Relaxed structures from a DFT study of N on Ge's site in Ge (Fd-3m); at the measured lattice

They can include metastable forms, forms that only their symmetry keeps from distorting, and reference structures, such as a clean host or a free molecule. Many lattices were held, and may come from another functional. Learned potentials proposed many of the starting structures, and made any amorphous part.

A supercell with the defect (63 Ge and 1 N atoms, charge -1), relaxed in r2SCAN:
64
Lattice="-11.3141 0.0001 0 -0.0001 11.3155 0 0 0 -11.3156" pbc="T T T"
Ge -1.941 9.393 -10.789
Ge -10.831 0.507 -10.721
Ge -4.965 0.738 -10.598
Ge -7.81 3.527 -10.605
Ge -2.133 3.549 -10.597
Ge -10.595 6.375 -10.6
Ge -4.917 6.418 -10.614
Ge -7.789 9.209 -10.596
Ge -0.678 7.867 -9.254
Ge -3.474 10.652 -9.257
Ge -6.388 2.137 -9.174
Ge -0.713 2.089 -9.24
Ge -9.205 4.947 -9.174
Ge -3.537 4.979 -9.192
Ge -6.359 7.8 -9.195
Ge -9.244 10.632 -9.239
Ge -7.824 0.716 -7.778
Ge -2.134 0.739 -7.765
Ge -10.625 3.506 -7.78
Ge -4.961 3.561 -7.769
Ge -7.786 6.383 -7.772
Ge -2.115 6.417 -7.811
Ge -10.598 9.216 -7.763
Ge -4.918 9.216 -7.811
Ge -0.701 4.978 -6.373
Ge -3.533 7.8 -6.37
Ge -6.355 10.634 -6.374
Ge -0.715 10.631 -6.356
Ge -9.213 2.124 -6.342
Ge -3.556 2.137 -6.341
Ge -6.382 4.966 -6.348
Ge -9.205 7.788 -6.34
Ge -10.626 0.712 -4.91
Ge -4.951 0.716 -4.905
Ge -7.8 3.544 -4.929
Ge -2.125 3.528 -4.919
Ge -10.625 6.389 -4.905
Ge -4.958 6.383 -4.944
Ge -7.81 9.216 -4.919
Ge -2.133 9.21 -4.94
Ge -6.387 2.125 -3.516
Ge -0.75 2.065 -3.452
Ge -3.557 4.947 -3.524
Ge -9.216 4.957 -3.513
Ge -6.388 7.788 -3.523
Ge -0.712 7.85 -3.487
Ge -9.278 10.584 -3.451
Ge -3.49 10.632 -3.485
Ge -7.821 0.713 -2.103
Ge -10.629 3.524 -2.1
Ge -4.95 3.506 -2.103
Ge -7.824 6.389 -2.104
Ge -2.131 6.375 -2.134
Ge -4.966 9.216 -2.131
Ge -2.009 0.509 -1.899
Ge -10.832 9.324 -1.896
Ge -9.278 2.064 -0.664
Ge -3.489 2.09 -0.701
Ge -6.355 4.978 -0.712
Ge -0.715 4.971 -0.7
Ge -9.241 7.849 -0.702
Ge -3.475 7.868 -0.736
Ge -6.374 10.631 -0.7
N -0.723 10.613 -0.691

A supercell with the defect (63 Ge and 1 N atoms, charge -1), relaxed in PBEsol:
64
Lattice="-11.3141 0.0001 0 -0.0001 11.3155 0 0 0 -11.3156" pbc="T T T"
Ge -10.811 0.529 -10.787
Ge -1.943 9.398 -10.787
Ge -4.958 0.722 -10.595
Ge -7.82 3.52 -10.605
Ge -2.135 3.545 -10.595
Ge -10.617 6.382 -10.595
Ge -4.933 6.407 -10.605
Ge -7.794 9.204 -10.595
Ge -6.385 2.131 -9.185
Ge -0.717 2.071 -9.245
Ge -9.208 4.955 -9.185
Ge -3.544 4.972 -9.185
Ge -6.368 7.795 -9.185
Ge -0.721 7.856 -9.246
Ge -9.269 10.623 -9.246
Ge -3.485 10.619 -9.245
Ge -7.82 0.711 -7.796
Ge -2.135 0.722 -7.771
Ge -10.627 3.521 -7.795
Ge -4.959 3.545 -7.771
Ge -7.792 6.379 -7.77
Ge -2.125 6.407 -7.796
Ge -10.616 9.203 -7.772
Ge -4.934 9.214 -7.795
Ge -9.208 2.131 -6.361
Ge -6.375 4.962 -6.354
Ge -0.719 4.964 -6.352
Ge -3.545 7.795 -6.361
Ge -6.377 10.621 -6.352
Ge -0.718 10.62 -6.354
Ge -3.544 2.131 -6.344
Ge -9.207 7.794 -6.345
Ge -10.617 0.722 -4.935
Ge -4.933 0.711 -4.909
Ge -7.792 3.546 -4.937
Ge -2.125 3.52 -4.909
Ge -10.626 6.408 -4.909
Ge -4.96 6.379 -4.938
Ge -7.82 9.214 -4.909
Ge -2.135 9.204 -4.935
Ge -6.368 2.131 -3.521
Ge -0.721 2.07 -3.46
Ge -9.207 4.971 -3.522
Ge -3.545 4.955 -3.521
Ge -6.384 7.794 -3.522
Ge -0.717 7.857 -3.46
Ge -9.269 10.619 -3.46
Ge -3.483 10.622 -3.46
Ge -7.794 0.722 -2.112
Ge -10.616 3.545 -2.113
Ge -4.934 3.521 -2.102
Ge -7.82 6.408 -2.103
Ge -2.135 6.381 -2.112
Ge -4.958 9.203 -2.113
Ge -1.943 0.529 -1.917
Ge -10.811 9.399 -1.918
Ge -9.269 2.07 -0.694
Ge -3.485 2.071 -0.697
Ge -6.377 4.964 -0.695
Ge -0.718 4.963 -0.696
Ge -9.269 7.857 -0.697
Ge -3.483 7.856 -0.694
Ge -6.376 10.62 -0.696
N -0.721 10.622 -0.694

A supercell with the defect (63 Ge and 1 N atoms, charge -1), relaxed in RPBE:
64
Lattice="-11.3141 0.0001 0 -0.0001 11.3155 0 0 0 -11.3156" pbc="T T T"
Ge -10.805 0.535 -10.781
Ge -1.948 9.393 -10.782
Ge -4.957 0.721 -10.595
Ge -7.819 3.521 -10.606
Ge -2.135 3.544 -10.595
Ge -10.617 6.383 -10.595
Ge -4.934 6.406 -10.606
Ge -7.796 9.204 -10.595
Ge -6.385 2.131 -9.185
Ge -0.713 2.073 -9.243
Ge -9.207 4.955 -9.185
Ge -3.544 4.971 -9.186
Ge -6.369 7.795 -9.185
Ge -0.725 7.855 -9.245
Ge -9.268 10.626 -9.245
Ge -3.486 10.614 -9.244
Ge -7.819 0.71 -7.795
Ge -2.135 0.721 -7.773
Ge -10.628 3.522 -7.794
Ge -4.958 3.545 -7.771
Ge -7.791 6.378 -7.77
Ge -2.124 6.406 -7.795
Ge -10.616 9.203 -7.773
Ge -4.935 9.215 -7.794
Ge -9.208 2.131 -6.361
Ge -6.375 4.961 -6.355
Ge -0.719 4.964 -6.352
Ge -3.545 7.795 -6.361
Ge -6.377 10.621 -6.352
Ge -0.718 10.62 -6.354
Ge -3.544 2.131 -6.345
Ge -9.206 7.794 -6.346
Ge -10.617 0.721 -4.933
Ge -4.934 0.71 -4.91
Ge -7.791 3.546 -4.938
Ge -2.124 3.521 -4.91
Ge -10.627 6.407 -4.909
Ge -4.96 6.378 -4.938
Ge -7.82 9.215 -4.909
Ge -2.135 9.204 -4.934
Ge -6.369 2.131 -3.521
Ge -0.725 2.071 -3.461
Ge -9.206 4.971 -3.523
Ge -3.545 4.955 -3.521
Ge -6.384 7.794 -3.523
Ge -0.713 7.856 -3.46
Ge -9.269 10.614 -3.46
Ge -3.485 10.626 -3.461
Ge -7.796 0.721 -2.112
Ge -10.616 3.544 -2.113
Ge -4.935 3.522 -2.101
Ge -7.82 6.407 -2.101
Ge -2.135 6.383 -2.112
Ge -4.957 9.203 -2.113
Ge -1.948 0.535 -1.923
Ge -10.808 9.394 -1.921
Ge -9.268 2.071 -0.69
Ge -3.486 2.073 -0.702
Ge -6.377 4.964 -0.696
Ge -0.718 4.962 -0.696
Ge -9.269 7.856 -0.702
Ge -3.485 7.855 -0.69
Ge -6.376 10.62 -0.696
N -0.721 10.622 -0.694
